Relaxed surfaces of NiFe3 (P4/mmm)

Miller indices refer to the conventional cell with roughly a = 4.0 Å, c = 3.0 Å. A slab's termination, or an adsorbate's site, needn't be the most stable one. Unless it was free, the lattice is the bulk crystal's, which may come from another functional.

A (100) slab (9 Fe and 3 Ni atoms, net moment 28.2 μB), relaxed in r2SCAN with the first 4 atoms held:
12
Lattice="2.9109 0 0 0 3.9892 0 0 0 24.113" pbc="T T F"
Ni 0 0 11.059
Fe 1.455 1.995 11.059
Fe 1.455 0 13.054
Fe 0 1.995 13.054
Fe 1.455 1.995 7.012
Ni 0 0 7.177
Fe 1.455 0 9.06
Fe 0 1.995 9.054
Ni 0 0 15.049
Fe 1.455 1.995 15.057
Fe 1.455 0 17.025
Fe 0 1.995 17.022

A (111) slab (18 Fe and 6 Ni atoms, net moment 56.2 μB), relaxed in r2SCAN with the first 8 atoms held:
24
Lattice="4.9383 0 0 1.7159 4.6307 0 0 0 24.2686" pbc="T T F"
Ni 1.507 1.048 11.121
Fe 3.976 1.048 11.121
Fe 2.365 3.364 11.121
Fe 4.834 3.364 11.121
Fe 3.118 2.17 13.147
Fe 5.587 2.17 13.147
Fe 3.976 4.485 13.147
Ni 6.445 4.485 13.147
Fe 1.553 1.08 7.114
Fe 4.028 1.062 7.051
Fe 2.396 3.408 7.051
Ni 4.868 3.387 7.222
Ni 3.222 2.242 9.074
Fe 5.684 2.221 9.104
Fe 6.535 4.548 9.095
Fe 4.058 4.558 9.104
Fe 1.416 0.986 15.174
Fe 3.894 0.975 15.165
Fe 2.268 3.312 15.165
Ni 4.73 3.292 15.194
Ni 3.084 2.146 17.047
Fe 5.556 2.126 17.218
Fe 3.924 4.471 17.218
Fe 6.399 4.453 17.155

A (101) slab (15 Fe and 5 Ni atoms, net moment 47.1 μB), relaxed in r2SCAN with the first 8 atoms held:
20
Lattice="3.9892 0 0 0 4.9383 0 0 0 24.7216" pbc="T T F"
Fe 0 0.963 10.597
Ni 0 3.432 10.597
Fe 1.995 1.821 11.773
Fe 1.995 4.29 11.773
Ni 0 0.209 12.949
Fe 0 2.678 12.949
Fe 1.995 1.067 14.124
Fe 1.995 3.536 14.124
Fe 1.995 0.747 7.182
Fe 1.995 3.267 7.196
Ni 0 1.74 8.223
Fe 0 4.238 8.214
Fe 1.995 0.108 9.436
Fe 1.995 2.583 9.418
Ni 0 1.895 15.284
Fe 0 4.384 15.278
Fe 1.995 0.283 16.498
Fe 1.995 2.727 16.562
Ni 0 3.719 17.448
Fe 0 1.223 17.617

A (110) slab (12 Fe and 4 Ni atoms, net moment 38.1 μB), relaxed in r2SCAN with the first 8 atoms held:
16
Lattice="2.9109 0 0 0 5.6416 0 0 0 24.0128" pbc="T T F"
Fe 0 0 9.891
Ni 0 2.821 9.891
Fe 1.455 1.41 11.301
Fe 1.455 4.231 11.301
Ni 0 0 12.712
Fe 0 2.821 12.712
Fe 1.455 1.41 14.122
Fe 1.455 4.231 14.122
Fe 0 2.821 7.104
Ni 0 0 7.181
Fe 1.455 1.412 8.438
Fe 1.455 4.23 8.438
Fe 0 0 15.537
Ni 0 2.821 15.557
Fe 1.455 1.306 16.931
Fe 1.455 4.336 16.931

A (211) slab (42 Fe and 14 Ni atoms, net moment 132.2 μB), relaxed in r2SCAN with the first 20 atoms held:
56
Lattice="4.9383 0 0 -1.9251 12.3339 0 0 0 24.7876" pbc="T T F"
Fe 0.649 3.193 10.873
Fe 3.118 3.193 10.873
Fe -0.314 9.36 10.873
Fe 2.155 9.36 10.873
Ni 1.507 1.006 11.633
Fe 3.976 1.006 11.633
Fe 0.544 7.173 11.633
Ni 3.013 7.173 11.633
Fe 1.402 4.986 12.394
Fe 3.871 4.986 12.394
Fe 0.439 11.153 12.394
Fe 2.909 11.153 12.394
Ni -0.209 2.799 13.154
Fe 2.26 2.799 13.154
Fe -1.172 8.966 13.154
Ni 1.297 8.966 13.154
Fe 0.649 0.612 13.915
Fe 3.118 0.612 13.915
Fe -0.314 6.779 13.915
Fe 2.155 6.779 13.915
Fe 0.636 1.813 7.123
Ni 3.128 1.767 7.295
Fe 2.11 11.945 7.812
Fe 3.026 5.768 7.905
Fe -0.381 11.967 7.856
Fe 0.523 5.651 8.028
Ni 1.61 3.512 8.53
Fe 0.506 9.749 8.544
Fe 4.046 3.595 8.561
Ni 2.968 9.828 8.702
Fe -1.054 7.636 9.248
Fe 1.411 7.582 9.321
Fe -0.09 1.394 9.36
Fe 2.36 1.373 9.391
Fe 2.192 5.371 10.097
Fe -1.154 11.545 10.116
Ni 1.322 11.505 10.084
Ni -0.324 5.474 10.195
Ni 3.128 4.498 14.593
Fe 0.612 4.601 14.691
Ni -0.444 10.801 14.703
Fe 2.033 10.761 14.672
Fe 0.444 8.599 15.397
Fe 2.894 8.578 15.427
Fe 3.858 2.336 15.54
Fe 1.393 2.39 15.467
Ni 4.775 0.144 16.086
Fe 2.297 0.223 16.244
Fe 3.696 6.378 16.226
Ni 1.194 6.46 16.257
Fe 2.281 4.321 16.76
Fe -0.222 4.204 16.883
Fe 1.26 10.339 16.931
Fe -1.231 10.361 16.976
Ni -0.324 8.205 17.492
Fe 2.168 8.159 17.665

A (311) slab (27 Fe and 9 Ni atoms, net moment 85.6 μB), relaxed in r2SCAN with the first 12 atoms held:
36
Lattice="4.9383 0 0 -0.2093 8.1042 0 0 0 23.3998" pbc="T T F"
Ni 1.507 2.13 10.542
Fe 3.976 2.13 10.542
Fe 1.402 6.182 10.542
Fe 3.871 6.182 10.542
Fe 2.365 0.125 11.7
Fe 4.834 0.125 11.7
Fe 2.26 4.177 11.7
Ni 4.729 4.177 11.7
Fe 0.649 2.172 12.857
Fe 3.118 2.172 12.857
Fe 0.544 6.224 12.857
Ni 3.013 6.224 12.857
Fe 1.501 0.04 7.148
Fe 3.87 4.116 7.094
Ni 1.412 4.115 7.265
Fe 3.728 8.051 7.272
Fe 2.373 2.11 8.13
Fe 4.821 2.083 8.172
Ni -0.111 6.049 8.172
Fe 2.328 6.127 8.193
Fe 0.681 0.065 9.372
Ni 3.11 0.181 9.45
Fe 0.651 4.113 9.408
Fe 3.145 4.13 9.382
Ni 1.619 0.069 13.95
Fe 4.048 0.185 14.027
Fe 1.374 4.224 14.017
Fe 3.869 4.241 13.992
Fe 2.192 2.227 15.207
Ni 4.631 2.305 15.228
Fe 4.637 6.271 15.228
Fe 2.147 6.244 15.27
Fe 0.792 0.303 16.128
Ni 3.108 4.239 16.135
Fe 3.228 0.209 16.251
Fe 0.649 4.238 16.306

A (112) slab (48 Fe and 16 Ni atoms, net moment 152.2 μB), relaxed in r2SCAN with the first 28 atoms held:
64
Lattice="5.6416 0 0 0 12.6966 0 0 0 24.4875" pbc="T T F"
Fe 1.41 3.256 10.304
Fe 4.231 3.256 10.304
Fe 1.41 9.604 10.304
Fe 4.231 9.604 10.304
Fe 0 5.176 10.95
Ni 2.821 5.176 10.95
Fe 0 11.525 10.95
Ni 2.821 11.525 10.95
Fe 1.41 0.749 11.597
Fe 4.231 0.749 11.597
Fe 1.41 7.097 11.597
Fe 4.231 7.097 11.597
Ni 0 2.67 12.244
Fe 2.821 2.67 12.244
Ni 0 9.018 12.244
Fe 2.821 9.018 12.244
Fe 1.41 4.59 12.89
Fe 4.231 4.59 12.89
Fe 1.41 10.939 12.89
Fe 4.231 10.939 12.89
Fe 0 0.163 13.537
Ni 2.821 0.163 13.537
Fe 0 6.511 13.537
Ni 2.821 6.511 13.537
Fe 1.41 2.084 14.184
Fe 4.231 2.084 14.184
Fe 1.41 8.432 14.184
Fe 4.231 8.432 14.184
Fe 2.821 12.498 7.2
Ni 0 0.117 7.292
Fe 1.467 1.922 7.72
Fe 4.175 1.922 7.72
Fe 1.409 8.288 7.823
Fe 4.232 8.288 7.823
Fe 0 3.823 8.402
Fe 0 10.199 8.362
Ni 2.821 10.152 8.377
Ni 2.821 3.812 8.481
Fe 1.406 5.757 8.94
Fe 4.235 5.757 8.94
Fe 1.417 12.093 9.038
Fe 4.225 12.093 9.038
Ni 0 1.33 9.632
Ni 0 7.642 9.637
Fe 2.821 1.325 9.669
Fe 2.821 7.677 9.663
Fe 2.821 4.01 14.825
Fe 2.821 10.362 14.819
Ni 0 4.046 14.851
Ni 0 10.357 14.855
Fe 1.417 12.291 15.45
Fe 4.225 12.291 15.45
Fe 1.406 5.93 15.547
Fe 4.235 5.93 15.547
Ni 2.821 7.875 16.007
Fe 0 1.488 16.125
Ni 2.821 1.536 16.111
Fe 0 7.865 16.086
Fe 1.409 3.399 16.664
Fe 4.232 3.399 16.664
Fe 1.467 9.766 16.768
Fe 4.175 9.766 16.768
Ni 0 11.57 17.196
Fe 2.821 11.886 17.287

A (221) slab (54 Fe and 18 Ni atoms, net moment 170.7 μB), relaxed in r2SCAN with the first 28 atoms held:
72
Lattice="5.6416 0 0 0 12.9385 0 0 0 25.5633" pbc="T T F"
Fe 0 1.39 10.878
Ni 2.821 1.39 10.878
Ni 0 7.859 10.878
Fe 2.821 7.859 10.878
Fe 1.41 5.934 11.512
Fe 4.231 5.934 11.512
Fe 1.41 12.403 11.512
Fe 4.231 12.403 11.512
Fe 0 4.009 12.147
Ni 2.821 4.009 12.147
Ni 0 10.479 12.147
Fe 2.821 10.479 12.147
Fe 1.41 2.085 12.782
Fe 4.231 2.085 12.782
Fe 1.41 8.554 12.782
Fe 4.231 8.554 12.782
Ni 0 0.16 13.416
Fe 2.821 0.16 13.416
Fe 0 6.629 13.416
Ni 2.821 6.629 13.416
Fe 1.41 4.704 14.051
Fe 4.231 4.704 14.051
Fe 1.41 11.173 14.051
Fe 4.231 11.173 14.051
Ni 0 2.779 14.686
Fe 2.821 2.779 14.686
Fe 0 9.249 14.686
Ni 2.821 9.249 14.686
Fe 2.821 0.187 7.163
Ni 0 12.927 7.222
Fe 1.414 11.073 7.676
Fe 4.228 11.073 7.676
Fe 1.37 4.557 7.848
Fe 4.271 4.557 7.848
Ni 0 2.608 8.333
Fe 2.821 2.64 8.339
Fe 0 9.176 8.377
Ni 2.821 9.205 8.447
Fe 1.439 7.231 8.89
Fe 4.202 7.231 8.89
Fe 1.407 0.733 8.979
Fe 4.234 0.733 8.979
Fe 2.821 5.273 9.6
Ni 0 5.423 9.628
Fe 0 11.707 9.604
Ni 2.821 11.732 9.608
Fe 1.388 3.335 10.221
Fe 4.254 3.335 10.221
Fe 1.405 9.796 10.246
Fe 4.237 9.796 10.246
Fe 1.433 0.834 15.342
Fe 4.208 0.834 15.342
Fe 1.416 7.311 15.317
Fe 4.226 7.311 15.317
Ni 2.821 11.684 15.935
Ni 0 5.375 15.956
Fe 2.821 5.401 15.959
Fe 0 11.835 15.963
Fe 1.413 3.436 16.584
Fe 4.228 3.436 16.584
Fe 1.381 9.876 16.674
Fe 4.26 9.876 16.674
Ni 0 7.902 17.116
Fe 0 1.53 17.224
Ni 2.821 1.562 17.23
Fe 2.821 7.932 17.187
Fe 1.45 12.551 17.715
Fe 4.191 12.551 17.715
Fe 1.407 6.035 17.887
Fe 4.235 6.035 17.887
Ni 2.821 4.18 18.341
Fe 0 3.982 18.4

A (310) slab (27 Fe and 9 Ni atoms, net moment 85.9 μB), relaxed in r2SCAN with the first 14 atoms held:
36
Lattice="2.9109 0 0 0 12.6149 0 0 0 25.4934" pbc="T T F"
Fe 1.455 1.892 10.854
Fe 1.455 8.2 10.854
Fe 0 0 11.485
Ni 0 6.307 11.485
Fe 1.455 4.415 12.116
Fe 1.455 10.723 12.116
Ni 0 2.523 12.747
Fe 0 8.83 12.747
Fe 1.455 0.631 13.377
Fe 1.455 6.938 13.377
Fe 0 5.046 14.008
Ni 0 11.353 14.008
Fe 1.455 3.154 14.639
Fe 1.455 9.461 14.639
Fe 1.455 0.662 7.168
Fe 0 11.403 7.716
Ni 0 5.075 7.898
Fe 1.455 3.197 8.247
Fe 1.455 9.492 8.346
Ni 0 1.324 8.94
Fe 0 7.548 8.905
Fe 1.455 5.697 9.623
Fe 1.455 12.002 9.596
Fe 0 3.77 10.228
Ni 0 10.078 10.215
Fe 0 1.275 15.291
Ni 0 7.572 15.281
Fe 1.455 5.655 15.901
Fe 1.455 11.988 15.884
Ni 0 3.774 16.496
Fe 0 10.054 16.554
Fe 1.455 1.918 17.224
Fe 1.455 8.161 17.23
Fe 0 6.192 17.726
Ni 0 12.589 17.673
Fe 1.455 10.763 18.321
